Relaxed structures: P63/mmc V2AlC(0001) on P63/mmc Cr2AlC(0001)

1 cell of V2AlC(0001) on 1 of Cr2AlC(0001), with [1-210] along [11-20]; the film is strained by −1.9% and −1.9% in the plane and +1.1% along its normal. The learned potential PET-MAD placed the film on the substrate, for up to three pairs of terminations. DFT then relaxed up to 6 Å on each side of the interface, with the rest of the substrate held and the rest of the film rigid, and the same atoms of each slab alone.

The interface (4 Al, 4 C, 4 Cr and 4 V atoms), relaxed in r2SCAN+rVV10:
16
Lattice="2.8242 0 0 -1.4121 2.4459 0 0 0 38.4" pbc="T T F"
Al -0.005 1.637 7.228
Cr 1.412 0.818 9.404
C 0 0.004 10.462
Cr 0.001 1.633 11.543
Al 1.412 0.816 13.628
Cr 0 1.629 15.721
C 1.411 2.444 16.787
Cr 1.41 0.814 17.863
V 0.002 1.626 19.966
C 1.413 2.441 21.122
V 1.414 0.81 22.265
Al 0.002 1.625 24.427
V 1.412 0.812 26.589
C 1.411 2.442 27.742
V 0.001 1.627 28.883
Al 1.412 0.813 31.093

The slab of P63/mmc Cr2AlC(0001) alone (2 Al, 2 C and 4 Cr atoms), relaxed in r2SCAN+rVV10:
8
Lattice="2.8242 0 0 -1.4121 2.4459 0 0 0 24" pbc="T T F"
Al -0.005 1.637 6.686
Cr 1.412 0.818 8.861
C 0 0.004 9.919
Cr 0.001 1.633 11.001
Al 1.415 0.816 13.084
Cr -0.001 1.633 15.173
C 0.002 0 16.259
Cr 1.414 0.816 17.263

The strained slab of P63/mmc V2AlC(0001) alone (2 Al, 2 C and 4 V atoms), relaxed in r2SCAN+rVV10:
8
Lattice="2.8242 0 0 -1.4121 2.4459 0 0 0 25.6" pbc="T T F"
V -0.004 1.626 7.257
C 1.407 2.442 8.333
V 1.408 0.811 9.499
Al -0.003 1.626 11.678
V 1.407 0.813 13.84
C 1.406 2.443 14.994
V -0.004 1.628 16.134
Al 1.407 0.813 18.344

The interface (4 Al, 4 C, 4 Cr and 4 V atoms), relaxed in r2SCAN+rVV10:
16
Lattice="2.8242 0 0 -1.4121 2.4459 0 0 0 38.4" pbc="T T F"
Cr 0.002 1.631 7.289
C 0.002 0.001 8.3
Cr 1.416 0.817 9.394
Al 0 1.631 11.493
Cr 1.412 0.812 13.581
C 1.413 2.441 14.647
Cr 0.003 1.625 15.713
Al 1.413 0.808 17.782
V 0.001 1.621 19.964
C 1.414 2.436 21.111
V 1.416 0.804 22.26
Al 0.004 1.618 24.425
V 1.414 0.806 26.587
C 1.413 2.436 27.741
V 0.003 1.62 28.881
Al 1.413 0.806 31.091

The slab of P63/mmc Cr2AlC(0001) alone (2 Al, 2 C and 4 Cr atoms), relaxed in r2SCAN+rVV10:
8
Lattice="2.8242 0 0 -1.4121 2.4459 0 0 0 24" pbc="T T F"
Cr 0.002 1.631 6.69
C 0.002 0.001 7.701
Cr 1.416 0.817 8.795
Al 0 1.631 10.894
Cr 1.415 0.814 12.97
C -1.41 2.445 14.035
Cr 0.003 1.63 15.106
Al 1.415 0.814 17.174

The interface (4 Al, 4 C, 4 Cr and 4 V atoms), relaxed in r2SCAN+rVV10:
16
Lattice="2.8242 0 0 -1.4121 2.4459 0 0 0 38.4" pbc="T T F"
Al -0.005 1.637 7.31
Cr 1.412 0.818 9.486
C 0 0.004 10.544
Cr 0.001 1.633 11.625
Al 1.409 0.815 13.712
Cr -0.002 1.625 15.8
C 1.408 2.441 16.866
Cr 1.406 0.811 17.934
Al -0.007 1.625 20.003
V 1.404 0.807 22.187
C 1.402 2.439 23.333
V -0.012 1.625 24.482
Al 1.401 0.808 26.647
V -0.009 1.623 28.812
C 1.401 2.438 29.975
V 1.401 0.804 31.069

The strained slab of P63/mmc V2AlC(0001) alone (2 Al, 2 C and 4 V atoms), relaxed in r2SCAN+rVV10:
8
Lattice="2.8242 0 0 -1.4121 2.4459 0 0 0 25.6" pbc="T T F"
Al -0.013 1.62 7.285
V 1.396 0.806 9.46
C 1.397 2.436 10.607
V -0.015 1.62 11.758
Al 1.398 0.804 13.921
V -0.013 1.619 16.086
C 1.398 2.434 17.249
V 1.398 0.8 18.343
